Relaxed point defects in AlZnSbTe (Pmn21)

Each is one defect in a periodic cell, named by the atoms that it adds and removes. Nearby atoms may have rearranged, and its site needn't be the most stable one. Unless it was free, the lattice is the bulk crystal's, which may come from another functional.

One interstitial Sb atom (Al12Sb13Te12Zn12, charge -1), loosely relaxed in r2SCAN+rVV10:
49
Lattice="0 8.6613 -6.1107 0 8.6613 6.1107 12.9949 0 0" pbc="T T T"
Sb 10.773 9.839 -4.581
Sb 2.144 9.859 -4.609
Sb 6.386 9.888 -4.58
Al 2.131 7.649 -3.175
Al 6.434 7.659 -3.178
Al 10.778 7.61 -3.148
Zn 10.675 11.85 -2.951
Zn 2.092 11.887 -2.992
Zn 6.405 11.875 -2.917
Sb 4.291 7.569 -1.653
Sb 8.584 7.592 -1.673
Sb 12.977 7.593 -1.678
Te 8.59 3.197 -1.595
Te 12.979 3.184 -1.595
Te 4.298 3.259 -1.581
Te 4.234 11.933 -1.4
Te 12.918 11.86 -1.397
Te 8.521 11.814 -1.292
Zn 0.381 5.444 -0.36
Zn 8.546 5.451 -0.292
Zn 4.448 5.484 -0.164
Al 4.276 1.098 -0.039
Al 12.956 1.082 0.045
Al 12.934 9.624 0.026
Al 4.27 9.65 -0.029
Zn 8.586 14.123 0.03
Zn 12.933 14.12 0.021
Al 8.564 1.129 0.081
Al 8.566 9.579 0.075
Zn 4.261 14.139 0.082
Te 2.482 5.365 1.524
Sb 2.124 9.647 1.496
Sb 6.391 9.634 1.532
Sb 10.763 9.615 1.531
Te 6.371 5.368 1.593
Te 2.09 14.013 1.585
Te 6.434 14.024 1.585
Te 10.765 13.998 1.577
Te 12.3 5.391 1.907
Sb 9.558 5.317 2
Zn 10.781 11.747 3.004
Zn 2.133 11.751 2.991
Zn 6.442 11.761 2.985
Al 2.087 7.521 3.075
Al 6.416 7.545 3.143
Al 10.699 7.476 3.097
Sb 4.237 7.539 4.636
Sb 12.91 7.585 4.648
Sb 8.563 7.632 4.72

One interstitial Sb atom (Al12Sb13Te12Zn12, charge -3), loosely relaxed in r2SCAN+rVV10:
49
Lattice="0 8.6613 -6.1107 0 8.6613 6.1107 12.9949 0 0" pbc="T T T"
Sb 6.492 9.828 -4.711
Sb 2.185 9.839 -4.583
Sb 10.745 9.284 -4.215
Al 2.141 7.575 -3.212
Al 6.53 7.667 -3.187
Zn 2.203 11.84 -2.965
Zn 6.408 11.812 -3.04
Zn 10.668 11.539 -2.894
Al 10.873 7.161 -2.843
Te 8.308 3.297 -1.905
Sb 4.336 7.492 -1.712
Te 4.298 3.239 -1.629
Te 12.96 3.212 -1.58
Sb 0.127 7.456 -1.534
Sb 8.592 7.458 -1.525
Te 12.94 11.933 -1.507
Te 4.307 11.908 -1.391
Te 8.532 11.945 -1.4
Al 4.286 1.027 -0.111
Zn 0.377 5.349 -0.105
Zn 8.601 5.341 -0.065
Zn 4.594 5.438 -0.124
Al 4.216 9.568 -0.091
Al 12.942 9.693 -0.079
Zn 12.909 14.233 -0.051
Zn 4.215 14.264 -0.082
Al 8.59 9.663 -0.04
Zn 8.629 14.275 -0.025
Al 8.864 1.533 0.168
Al 12.78 1.35 0.385
Sb 10.348 3.76 0.845
Sb 6.371 9.605 1.385
Sb 10.768 9.74 1.442
Te 6.384 14.132 1.417
Te 2.554 5.223 1.473
Sb 2.081 9.622 1.456
Te 10.783 13.886 1.516
Te 2.09 13.971 1.503
Te 6.552 5.397 1.645
Te 12.289 6.032 2.152
Zn 6.252 11.81 2.679
Al 1.628 7.398 2.886
Zn 2.091 11.714 2.992
Zn 10.664 11.757 3.048
Al 6.419 7.617 3.14
Al 10.836 7.838 3.261
Sb 4.055 7.574 4.387
Sb 8.607 7.807 4.694
Sb 12.947 7.911 4.925

One interstitial Sb atom (Al12Sb13Te12Zn12, charge -2, atomic moments summing to 0.4 μB), loosely relaxed in r2SCAN+rVV10:
49
Lattice="0 8.6613 -6.1107 0 8.6613 6.1107 12.9949 0 0" pbc="T T T"
Sb 6.399 9.748 -4.684
Sb 10.693 9.579 -4.496
Sb 2.211 9.815 -4.494
Al 6.457 7.591 -3.163
Al 10.795 7.414 -3.072
Al 2.093 7.547 -3.125
Zn 6.418 11.778 -3.068
Zn 10.707 11.704 -3.008
Zn 2.186 11.883 -2.967
Te 0.08 3.16 -1.695
Sb 4.3 7.448 -1.656
Te 4.316 3.18 -1.606
Te 8.517 3.205 -1.62
Sb 8.586 7.51 -1.612
Sb 12.958 7.474 -1.565
Te 8.557 11.906 -1.485
Te 12.93 11.929 -1.501
Te 4.324 11.9 -1.43
Al 4.228 0.984 -0.104
Zn 0.05 5.318 -0.121
Zn 4.458 5.373 -0.095
Al 4.247 9.579 -0.099
Al 8.584 9.656 -0.06
Al 12.912 9.679 -0.058
Al 8.608 1.06 -0.021
Zn 8.608 5.506 -0.004
Zn 8.592 14.11 0.006
Zn 4.268 14.177 -0.026
Zn 12.915 14.205 -0.027
Al 12.946 1.384 0.3
Sb 10.671 4.37 0.882
Te 2.355 5.203 1.401
Sb 2.102 9.602 1.417
Sb 6.397 9.634 1.407
Sb 10.73 9.795 1.454
Te 10.757 13.936 1.523
Te 2.108 13.977 1.519
Te 6.419 14.005 1.521
Te 6.493 5.331 1.57
Te 12.256 6.205 2.38
Al 1.798 7.432 2.949
Zn 2.212 11.691 2.907
Zn 6.428 11.72 2.912
Al 6.38 7.551 3.033
Zn 10.761 11.803 3.059
Al 10.85 8.032 3.414
Sb 4.121 7.498 4.436
Sb 8.541 7.532 4.581
Sb 0.047 7.893 4.989

One interstitial Al atom (Al13Sb12Te12Zn12, charge +3), relaxed in r2SCAN+rVV10:
49
Lattice="0 8.6613 -6.1107 0 8.6613 6.1107 12.9949 0 0" pbc="T T T"
Sb 6.471 9.719 -4.657
Sb 10.874 9.724 -4.668
Sb 2.174 9.765 -4.561
Al 2.164 7.542 -3.12
Al 6.418 7.5 -3.095
Al 10.904 7.504 -3.1
Al 8.68 9.747 -3.087
Zn 2.172 11.875 -3.06
Zn 6.412 11.879 -3.066
Zn 10.922 11.878 -3.064
Sb 0.029 7.529 -1.559
Sb 4.297 7.528 -1.557
Sb 8.659 7.5 -1.562
Te 0.003 3.284 -1.516
Te 4.337 3.282 -1.513
Te 8.666 3.274 -1.541
Te 0.025 11.927 -1.508
Te 4.319 11.931 -1.506
Te 8.666 11.936 -1.494
Al 4.191 1.049 -0.136
Al 8.669 1.026 -0.133
Al 0.161 1.051 -0.139
Al 0.031 9.699 -0.055
Al 4.308 9.701 -0.055
Zn 0.04 5.46 -0.004
Zn 4.299 5.46 -0.004
Zn 0.026 14.115 0.008
Zn 4.307 14.12 0.005
Zn 8.673 5.296 0.124
Al 8.665 9.691 0.084
Zn 8.662 14.327 0.144
Te 6.478 5.376 1.531
Te 10.861 5.374 1.537
Sb 6.454 9.746 1.483
Sb 10.878 9.745 1.482
Sb 2.169 9.756 1.483
Te 2.167 13.99 1.549
Te 6.48 13.979 1.539
Te 10.844 13.979 1.538
Te 2.171 5.377 1.554
Al 2.167 7.6 3.007
Al 6.473 7.596 3.014
Al 10.862 7.598 3.019
Zn 2.17 11.806 3.051
Zn 6.481 11.795 3.061
Zn 10.849 11.794 3.059
Sb 4.331 7.511 4.547
Sb 8.666 7.513 4.486
Sb 0.009 7.508 4.552

Te in place of one Al atom (Al11Sb12Te13Zn12, charge +1), relaxed in r2SCAN+rVV10:
48
Lattice="0 8.6613 -6.1107 0 8.6613 6.1107 12.9949 0 0" pbc="T T T"
Sb 6.5 9.762 -4.599
Sb 10.651 9.686 -4.45
Sb 2.352 9.674 -4.437
Al 6.499 7.585 -3.08
Al 2.182 7.473 -2.989
Al 10.821 7.483 -2.997
Zn 6.499 11.826 -3.029
Zn 2.161 11.866 -3.021
Zn 10.831 11.867 -3.019
Te 12.978 3.745 -1.837
Te 4.325 3.29 -1.482
Te 8.659 3.285 -1.49
Sb 4.362 7.52 -1.513
Sb 8.641 7.519 -1.52
Sb 0.003 7.619 -1.52
Te 4.331 11.941 -1.502
Te 8.663 11.93 -1.498
Te 12.994 11.946 -1.5
Al 4.374 1.046 -0.073
Al 8.623 1.043 -0.079
Te 0.012 1.093 -0.013
Zn 12.992 5.562 0.038
Al 4.321 9.715 -0.028
Al 8.669 9.707 -0.024
Al 0 9.761 -0.001
Zn 4.38 14.153 -0.021
Zn 8.603 14.15 -0.027
Zn 4.354 5.46 0.061
Zn 8.649 5.454 0.051
Zn 12.992 14.053 0.12
Sb 2.164 9.787 1.508
Sb 6.493 9.801 1.472
Sb 10.827 9.783 1.505
Te 2.232 14.046 1.507
Te 10.753 14.052 1.502
Te 2.153 5.371 1.571
Te 6.503 5.363 1.595
Te 10.84 5.377 1.576
Te 6.494 14.029 1.568
Al 2.196 7.617 3.018
Al 6.49 7.634 2.975
Al 10.792 7.622 3.024
Zn 2.21 11.874 3.036
Zn 10.763 11.874 3.02
Zn 6.492 11.833 3.08
Sb 12.993 7.34 4.519
Sb 4.353 7.548 4.528
Sb 8.628 7.545 4.524

Te in place of one Al atom (Al11Sb12Te13Zn12, charge +2, atomic moments summing to 0.6 μB), relaxed in r2SCAN+rVV10:
48
Lattice="0 8.6613 -6.1107 0 8.6613 6.1107 12.9949 0 0" pbc="T T T"
Sb 6.497 9.768 -4.587
Sb 2.365 9.724 -4.463
Sb 10.633 9.721 -4.469
Al 6.498 7.579 -3.091
Al 2.181 7.491 -3.019
Al 10.812 7.49 -3.02
Zn 6.497 11.844 -3.034
Zn 2.161 11.907 -3.007
Zn 10.83 11.898 -3.005
Te 12.99 3.651 -1.708
Sb -0.001 7.595 -1.553
Te 4.334 3.302 -1.487
Te 8.659 3.299 -1.492
Sb 4.356 7.544 -1.535
Sb 8.639 7.544 -1.534
Te -0.001 11.931 -1.503
Te 4.335 11.934 -1.503
Te 8.657 11.931 -1.502
Al 8.595 1.049 -0.108
Al 4.399 1.051 -0.107
Te 0.005 1.031 -0.004
Zn 4.353 5.479 0.036
Zn 8.648 5.475 0.033
Al 4.329 9.719 -0.021
Al 8.659 9.718 -0.019
Al 12.993 9.733 0.004
Zn 4.375 14.13 -0.012
Zn 8.606 14.129 -0.012
Zn 12.992 5.585 0.084
Zn 12.993 14.039 0.116
Sb 2.164 9.789 1.505
Sb 6.493 9.789 1.486
Sb 10.827 9.788 1.504
Te 2.211 14.033 1.525
Te 10.776 14.036 1.518
Te 2.166 5.392 1.571
Te 6.5 5.368 1.571
Te 10.828 5.387 1.576
Te 6.491 14.021 1.566
Al 2.223 7.631 3.016
Al 6.494 7.617 2.979
Al 10.765 7.63 3.017
Zn 2.223 11.861 3.047
Zn 10.766 11.864 3.039
Zn 6.496 11.832 3.074
Sb 12.992 7.322 4.494
Sb 4.36 7.53 4.541
Sb 8.627 7.528 4.54

Sb in place of one Zn atom (Al12Sb13Te12Zn11, charge +3), loosely relaxed in r2SCAN+rVV10:
48
Lattice="0 8.6613 -6.1107 0 8.6613 6.1107 12.9949 0 0" pbc="T T T"
Sb 2.181 9.765 -4.603
Sb 6.491 9.757 -4.613
Sb 10.796 9.772 -4.611
Al 2.293 7.565 -3.126
Al 6.5 7.594 -3.102
Al 10.713 7.574 -3.126
Zn 2.165 11.754 -2.972
Zn 6.496 11.813 -3.048
Zn 10.823 11.754 -2.973
Sb 0.006 7.767 -1.708
Te -0.001 3.138 -1.606
Te 4.345 3.261 -1.477
Te 8.646 3.262 -1.481
Sb 4.366 7.558 -1.532
Sb 8.635 7.558 -1.534
Te 4.34 11.957 -1.514
Te 8.648 11.956 -1.508
Te 12.992 11.963 -1.493
Zn 4.432 5.459 -0.055
Zn 8.559 5.461 -0.053
Al 4.349 1.023 -0.034
Al 8.631 1.028 -0.039
Sb 12.987 5.478 -0.006
Al 4.36 9.743 -0.044
Al 8.633 9.74 -0.041
Zn 4.361 14.117 0.02
Zn 8.625 14.12 0.02
Zn 12.988 14.139 0.041
Al 12.989 0.97 0.065
Al 0.001 9.817 0.074
Sb 2.201 9.791 1.494
Sb 6.496 9.798 1.495
Sb 10.795 9.789 1.492
Te 2.172 14.035 1.538
Te 10.815 14.037 1.542
Te 2.273 5.393 1.644
Te 6.494 5.366 1.595
Te 6.493 14.025 1.578
Te 10.706 5.387 1.654
Al 6.493 7.627 2.995
Zn 2.291 11.876 3.03
Zn 10.704 11.875 3.029
Al 2.173 7.703 3.091
Al 10.812 7.701 3.089
Zn 6.494 11.843 3.073
Sb 4.36 7.515 4.557
Sb 8.627 7.517 4.557
Sb 12.99 7.537 4.561

Sb in place of one Al atom (Al11Sb13Te12Zn12, charge +1, atomic moments summing to 0.6 μB), relaxed in r2SCAN+rVV10:
48
Lattice="0 8.6613 -6.1107 0 8.6613 6.1107 12.9949 0 0" pbc="T T T"
Sb 6.497 9.775 -4.603
Sb 2.314 9.74 -4.482
Sb 10.679 9.741 -4.485
Al 6.497 7.602 -3.082
Al 2.182 7.532 -3.027
Al 10.811 7.532 -3.027
Zn 6.497 11.838 -3.033
Zn 2.168 11.885 -2.999
Zn 10.821 11.882 -3
Te 12.993 3.578 -1.694
Te 4.331 3.283 -1.494
Te 8.663 3.28 -1.496
Sb 4.351 7.534 -1.529
Sb 8.642 7.532 -1.529
Sb -0.001 7.585 -1.548
Te 4.34 11.942 -1.487
Te 8.653 11.939 -1.485
Te 12.992 11.925 -1.492
Al 8.624 1.048 -0.064
Al 4.368 1.051 -0.063
Sb 0 1.085 -0.043
Zn 4.355 5.462 0.026
Zn 8.641 5.458 0.025
Al 4.329 9.715 -0.021
Al 8.661 9.712 -0.019
Al 12.993 9.724 -0.004
Zn 4.37 14.146 -0.008
Zn 8.618 14.143 -0.007
Zn 12.994 5.559 0.056
Zn 12.992 14.055 0.09
Sb 2.164 9.777 1.504
Sb 6.495 9.787 1.493
Sb 10.826 9.774 1.505
Te 2.207 14.052 1.529
Te 10.782 14.052 1.53
Te 2.172 5.371 1.559
Te 6.498 5.37 1.582
Te 10.821 5.371 1.56
Te 6.494 14.037 1.574
Al 2.198 7.604 3.013
Al 6.496 7.62 3.003
Al 10.793 7.603 3.014
Zn 2.218 11.867 3.028
Zn 10.775 11.866 3.027
Zn 6.497 11.837 3.076
Sb 12.993 7.35 4.493
Sb 4.344 7.547 4.542
Sb 8.645 7.543 4.542

Zn in place of one Te atom (Al12Sb12Te11Zn13, charge -2), relaxed in r2SCAN+rVV10:
48
Lattice="0 8.6613 -6.1107 0 8.6613 6.1107 12.9949 0 0" pbc="T T T"
Sb 6.462 9.755 -4.622
Sb 10.766 9.769 -4.626
Sb 2.092 9.894 -4.47
Al 2.141 7.606 -3.099
Al 10.823 7.562 -3.133
Zn 6.4 11.846 -3.076
Al 6.477 7.611 -3.03
Zn 10.818 11.568 -2.739
Zn 1.82 11.265 -2.096
Sb 12.974 7.449 -1.575
Te 4.298 3.294 -1.481
Te 8.698 3.299 -1.509
Te 12.986 3.341 -1.485
Sb 4.293 7.578 -1.517
Sb 8.675 7.566 -1.544
Te 8.498 11.952 -1.49
Te 4.325 11.942 -1.439
Zn 12.634 12.186 -1.399
Al 0.15 9.866 -0.511
Zn 0.205 14.118 -0.232
Al 8.634 1.042 -0.06
Al 4.235 1.083 0.042
Al 12.977 1.138 0.011
Al 8.695 9.749 -0.003
Zn 4.346 14.172 0.03
Zn 8.739 14.16 -0.01
Zn 0.004 5.49 0.134
Zn 4.172 5.502 0.076
Zn 8.722 5.507 0.056
Al 4.372 9.738 0.051
Sb 11.012 9.826 1.303
Sb 2.109 9.764 1.417
Te 6.449 5.394 1.537
Te 10.924 14.04 1.481
Sb 6.543 9.759 1.556
Te 2.2 14.059 1.571
Te 6.541 14.075 1.563
Te 2.104 5.27 1.739
Te 10.819 5.306 1.667
Al 10.903 7.662 2.928
Al 2.129 7.618 2.97
Zn 2.136 11.806 3.028
Zn 10.868 11.824 2.982
Al 6.473 7.589 3.071
Zn 6.497 11.862 3.094
Sb 8.708 7.564 4.487
Sb 4.276 7.59 4.568
Sb 0.011 7.687 4.561

Zn in place of one Te atom (Al12Sb12Te11Zn13, charge -4), relaxed in r2SCAN+rVV10:
48
Lattice="0 8.6613 -6.1107 0 8.6613 6.1107 12.9949 0 0" pbc="T T T"
Sb 2.152 9.79 -4.659
Sb 10.835 9.804 -4.661
Sb 6.497 9.795 -4.647
Al 2.149 7.657 -3.074
Al 6.504 7.657 -3.085
Al 10.864 7.669 -3.075
Zn 1.793 11.735 -2.859
Zn 6.497 11.803 -2.924
Zn 11.196 11.765 -2.888
Sb 4.344 7.627 -1.559
Sb 8.666 7.646 -1.56
Te 4.328 3.267 -1.483
Te 8.677 3.282 -1.487
Te 12.993 3.303 -1.501
Sb 0.011 7.644 -1.508
Te 4.28 11.917 -1.518
Te 8.717 11.949 -1.524
Zn 12.981 12.106 -1.476
Al 0.015 10.082 -0.274
Al 12.99 0.993 -0.128
Al 4.305 0.997 -0.04
Al 8.685 1.008 -0.048
Zn 0.001 5.538 -0.026
Zn 4.283 5.537 -0.014
Zn 8.702 5.554 -0.018
Al 4.294 9.762 0.037
Al 8.712 9.788 0.03
Zn 0.014 13.842 0.004
Zn 4.308 14.081 0.03
Zn 8.685 14.1 0.033
Te 2.181 5.331 1.537
Te 6.495 5.339 1.532
Te 10.81 5.361 1.526
Sb 2.087 9.71 1.499
Sb 10.92 9.726 1.491
Sb 6.505 9.768 1.515
Te 6.496 14.045 1.601
Te 2.195 14.071 1.641
Te 10.811 14.093 1.626
Al 2.122 7.546 3.02
Al 6.489 7.558 3.006
Al 10.857 7.568 3.02
Zn 2.158 11.797 3.035
Zn 10.84 11.817 3.018
Zn 6.501 11.824 3.106
Sb 4.329 7.488 4.536
Sb 8.649 7.497 4.532
Sb 12.986 7.414 4.609

Zn in place of one Te atom (Al12Sb12Te11Zn13, charge +1, atomic moments summing to 0.4 μB), relaxed in r2SCAN+rVV10:
48
Lattice="0 8.6613 -6.1107 0 8.6613 6.1107 12.9949 0 0" pbc="T T T"
Sb 2.144 9.712 -4.594
Sb 10.858 9.748 -4.565
Sb 6.492 9.776 -4.581
Zn 2.577 11.838 -3.262
Al 2.149 7.538 -3.065
Al 6.487 7.604 -3.056
Zn 10.609 11.866 -3.134
Al 10.812 7.577 -3.032
Zn 6.516 11.85 -3.033
Te 4.31 3.284 -1.477
Te 8.665 3.277 -1.478
Te 12.987 3.282 -1.49
Sb 4.318 7.528 -1.546
Sb 8.643 7.537 -1.522
Sb 12.986 7.461 -1.546
Te 4.382 11.952 -1.423
Te 8.653 11.957 -1.424
Zn 12.647 11.951 -1.144
Al 12.962 9.637 -0.09
Zn 12.902 14.192 -0.052
Al 4.335 1.058 -0.009
Al 8.662 1.074 0.02
Al 12.989 1.088 -0.021
Zn 12.986 5.424 0.041
Zn 4.336 5.472 0.033
Zn 8.644 5.458 0.035
Al 4.314 9.684 -0.007
Al 8.639 9.697 0.007
Zn 4.297 14.183 0.048
Zn 8.628 14.174 0.063
Sb 2.122 9.804 1.466
Sb 6.475 9.777 1.521
Sb 10.822 9.783 1.488
Te 2.097 14.012 1.519
Te 2.148 5.411 1.596
Te 6.494 5.389 1.597
Te 10.837 5.409 1.606
Te 6.463 14.046 1.592
Te 10.794 14.042 1.584
Al 2.168 7.659 3.042
Al 6.504 7.624 3.058
Al 10.814 7.649 3.061
Zn 2.157 11.846 3.072
Zn 6.484 11.84 3.097
Zn 10.821 11.833 3.079
Sb 12.992 7.606 4.544
Sb 4.331 7.564 4.563
Sb 8.662 7.569 4.596

Zn in place of one Te atom (Al12Sb12Te11Zn13, charge -3, atomic moments summing to 0.4 μB), relaxed in r2SCAN+rVV10:
48
Lattice="0 8.6613 -6.1107 0 8.6613 6.1107 12.9949 0 0" pbc="T T T"
Sb 2.131 9.756 -4.654
Sb 10.822 9.785 -4.682
Sb 6.485 9.781 -4.625
Al 2.165 7.61 -3.097
Al 6.479 7.626 -3.075
Zn 11.159 11.864 -3.13
Al 10.853 7.693 -3.037
Zn 6.473 11.816 -2.939
Zn 1.536 11.284 -2.556
Sb 8.645 7.648 -1.554
Te 8.725 11.968 -1.568
Te 0.007 3.315 -1.488
Te 4.347 3.281 -1.471
Te 8.685 3.281 -1.508
Sb 0.041 7.647 -1.519
Sb 4.32 7.579 -1.524
Te 4.231 11.885 -1.531
Zn 12.652 12.219 -1.394
Al 0.26 10.099 -0.329
Al 8.656 1.022 -0.056
Al 12.984 0.993 -0.126
Al 4.311 1.024 -0.029
Zn 8.641 5.54 -0.042
Zn 0.055 5.561 0.015
Al 4.37 9.749 0.031
Al 8.767 9.814 0.001
Zn 4.335 14.067 -0.022
Zn 8.726 14.125 -0.008
Zn 4.216 5.502 0.07
Zn 0.031 13.924 0.106
Sb 11.038 9.808 1.386
Te 6.472 5.351 1.546
Te 10.789 5.437 1.464
Sb 2.182 9.714 1.527
Sb 6.57 9.78 1.508
Te 2.232 14.031 1.623
Te 6.521 14.051 1.554
Te 10.818 14.129 1.648
Te 2.12 5.221 1.663
Al 2.125 7.51 3.009
Al 6.503 7.581 3.009
Al 10.887 7.646 2.965
Zn 10.863 11.829 3.006
Zn 2.178 11.795 3.078
Zn 6.505 11.846 3.08
Sb 4.329 7.513 4.536
Sb 8.686 7.533 4.502
Sb 12.987 7.423 4.588

Zn in place of one Sb atom (Al12Sb11Te12Zn13, charge +1), relaxed in r2SCAN+rVV10:
48
Lattice="0 8.6613 -6.1107 0 8.6613 6.1107 12.9949 0 0" pbc="T T T"
Sb 1.97 9.589 -4.857
Sb 6.392 9.794 -4.599
Sb 10.699 9.885 -4.568
Zn 2.119 11.658 -3.197
Al 2.14 7.574 -3.124
Al 6.49 7.616 -3.084
Al 10.84 7.678 -3.102
Zn 6.435 11.817 -2.982
Zn 10.79 11.973 -3.021
Sb 4.307 7.541 -1.575
Sb 8.678 7.545 -1.566
Sb 12.992 7.549 -1.567
Te 0.025 11.87 -1.55
Te 4.356 3.237 -1.527
Te 8.73 3.381 -1.489
Te 12.947 3.377 -1.521
Te 4.218 11.825 -1.495
Te 8.633 11.972 -1.477
Al 12.633 1.092 -0.216
Al 4.27 0.998 -0.076
Zn 0.253 14.003 -0.083
Al 8.555 1.157 -0.002
Zn 4.388 5.442 -0.046
Al 0.036 9.672 0.017
Al 8.656 9.718 -0.047
Zn 4.422 14.042 -0.004
Zn 8.676 14.174 0.01
Zn 8.73 5.547 0.102
Zn 12.976 5.534 0.075
Al 4.279 9.635 0.056
Te 10.972 14.213 1.377
Te 2.218 5.241 1.492
Sb 6.507 9.784 1.493
Sb 10.837 9.89 1.488
Te 6.518 5.349 1.576
Te 2.261 13.971 1.566
Te 6.549 14.027 1.587
Sb 2.108 9.567 1.673
Te 10.914 5.616 1.765
Al 6.544 7.601 2.972
Zn 10.854 12.02 2.96
Zn 2.153 11.742 3.096
Zn 6.556 11.837 3.091
Al 2.231 7.256 3.17
Al 10.831 7.928 3.253
Zn 0.168 7.649 4.536
Sb 4.448 7.46 4.569
Sb 8.621 7.631 4.623

Zn in place of one Sb atom (Al12Sb11Te12Zn13, charge +3), relaxed in r2SCAN+rVV10:
48
Lattice="0 8.6613 -6.1107 0 8.6613 6.1107 12.9949 0 0" pbc="T T T"
Sb 2.201 9.722 -4.658
Sb 6.473 9.779 -4.623
Sb 10.753 9.802 -4.592
Al 2.198 7.614 -3.063
Al 6.501 7.612 -3.106
Zn 2.219 11.8 -3.064
Al 10.825 7.648 -3.036
Zn 6.515 11.821 -3.042
Zn 10.81 11.91 -2.997
Sb 0.02 7.532 -1.587
Sb 4.358 7.546 -1.553
Sb 8.653 7.547 -1.564
Te 0.006 3.287 -1.526
Te 4.369 3.308 -1.52
Te 8.682 3.343 -1.506
Te 0.027 11.912 -1.549
Te 4.349 11.915 -1.525
Te 8.668 11.901 -1.493
Zn 11.663 16.327 -0.665
Al 4.354 1.097 -0.079
Al 8.604 1.129 -0.052
Al 0.016 9.671 -0.058
Zn 0.001 5.497 -0.003
Zn 4.389 5.474 -0.004
Zn 8.661 5.516 0.029
Al 4.37 9.713 -0.042
Al 8.675 9.681 -0.014
Zn 4.371 14.057 -0.014
Zn 8.578 14.085 -0.037
Al 12.969 1.209 0.093
Zn 0.025 13.729 0.288
Te 2.165 5.333 1.536
Sb 2.161 9.842 1.475
Sb 6.522 9.795 1.5
Sb 10.88 9.811 1.504
Te 10.777 14.122 1.511
Te 6.525 5.357 1.576
Te 10.86 5.403 1.581
Te 6.491 14.035 1.56
Te 2.222 14.062 1.562
Al 2.628 7.601 2.7
Al 10.666 7.63 2.939
Al 6.491 7.606 2.958
Zn 10.825 11.848 3.085
Zn 2.212 11.862 3.104
Zn 6.529 11.853 3.063
Sb 4.387 7.523 4.606
Sb 8.622 7.563 4.598

Zn in place of one Sb atom (Al12Sb11Te12Zn13, charge +5), relaxed in r2SCAN+rVV10:
48
Lattice="0 8.6613 -6.1107 0 8.6613 6.1107 12.9949 0 0" pbc="T T T"
Sb 2.326 9.744 -4.626
Sb 6.509 9.754 -4.642
Sb 10.787 9.856 -4.6
Al 2.265 7.595 -3.1
Al 6.527 7.601 -3.121
Zn 2.321 11.827 -3.053
Zn 6.497 11.829 -3.115
Al 10.893 7.617 -2.964
Zn 10.816 11.988 -2.864
Te 0.084 3.326 -1.578
Te 8.661 3.382 -1.557
Sb 0.112 7.549 -1.61
Sb 4.398 7.539 -1.576
Sb 8.674 7.559 -1.581
Te 0.093 11.921 -1.587
Te 4.428 3.33 -1.528
Te 4.414 11.917 -1.52
Te 8.626 11.923 -1.536
Al 4.416 1.119 -0.128
Al 8.58 1.218 -0.114
Al 0.102 9.686 -0.106
Al 4.41 9.7 -0.073
Al 8.669 9.712 -0.059
Zn 8.571 14.049 -0.07
Zn 0.082 5.523 -0.04
Zn 4.412 5.489 -0.02
Zn 8.684 5.522 0.002
Zn 4.414 14.053 -0.044
Al 0.106 1.543 0.291
Zn 10.288 16.233 0.343
Zn 0.095 13.567 0.387
Sb 2.212 9.85 1.449
Sb 10.92 9.841 1.39
Te 2.209 5.321 1.512
Te 10.909 5.31 1.502
Te 6.551 5.356 1.538
Sb 6.548 9.776 1.491
Te 6.524 14.055 1.527
Te 2.298 14.041 1.552
Te 10.824 13.98 1.584
Al 2.634 7.599 2.65
Al 10.434 7.603 2.589
Al 6.341 7.577 2.91
Zn 6.522 11.856 2.992
Zn 2.325 11.851 3.073
Zn 10.831 11.62 3.239
Sb 8.603 7.598 4.478
Sb 4.324 7.523 4.611

Zn in place of one Sb atom (Al12Sb11Te12Zn13, charge -1), relaxed in r2SCAN+rVV10:
48
Lattice="0 8.6613 -6.1107 0 8.6613 6.1107 12.9949 0 0" pbc="T T T"
Sb 2.125 9.774 -4.679
Sb 10.923 9.754 -4.716
Sb 6.524 9.808 -4.573
Al 2.127 7.612 -3.13
Al 10.858 7.605 -3.149
Zn 2.165 11.805 -3.081
Zn 10.823 11.8 -3.11
Al 6.484 7.623 -3.05
Zn 6.476 11.84 -2.956
Sb 8.69 7.548 -1.578
Sb 4.28 7.551 -1.554
Te 4.285 3.295 -1.479
Te 8.688 3.282 -1.516
Te 12.974 3.456 -1.509
Sb 12.984 7.555 -1.547
Te 12.99 11.792 -1.525
Te 8.686 11.94 -1.472
Te 4.28 11.911 -1.431
Zn 0.145 14.204 -0.534
Al 0.064 1.106 -0.311
Al 4.354 1.071 0.02
Al 8.681 1.06 -0.012
Zn 8.663 5.472 0.005
Al 8.679 9.702 -0.007
Zn 4.255 5.496 0.055
Zn 12.976 5.558 0.119
Al 12.969 9.648 0.078
Al 4.226 9.67 0.063
Zn 4.366 14.126 0.083
Zn 8.671 14.142 0.067
Te 10.967 14.098 1.396
Sb 6.469 9.771 1.482
Te 2.102 14.065 1.462
Te 6.47 5.362 1.566
Te 10.777 5.419 1.617
Sb 10.798 9.692 1.602
Te 6.513 14.014 1.641
Te 2.136 5.444 1.691
Sb 2.088 9.633 1.694
Al 6.451 7.604 2.994
Zn 2.113 11.873 3.022
Zn 10.855 11.908 2.97
Zn 6.476 11.8 3.128
Al 10.779 7.556 3.295
Al 2.07 7.518 3.502
Zn 12.84 7.718 4.526
Sb 4.413 7.543 4.644
Sb 8.515 7.541 4.605
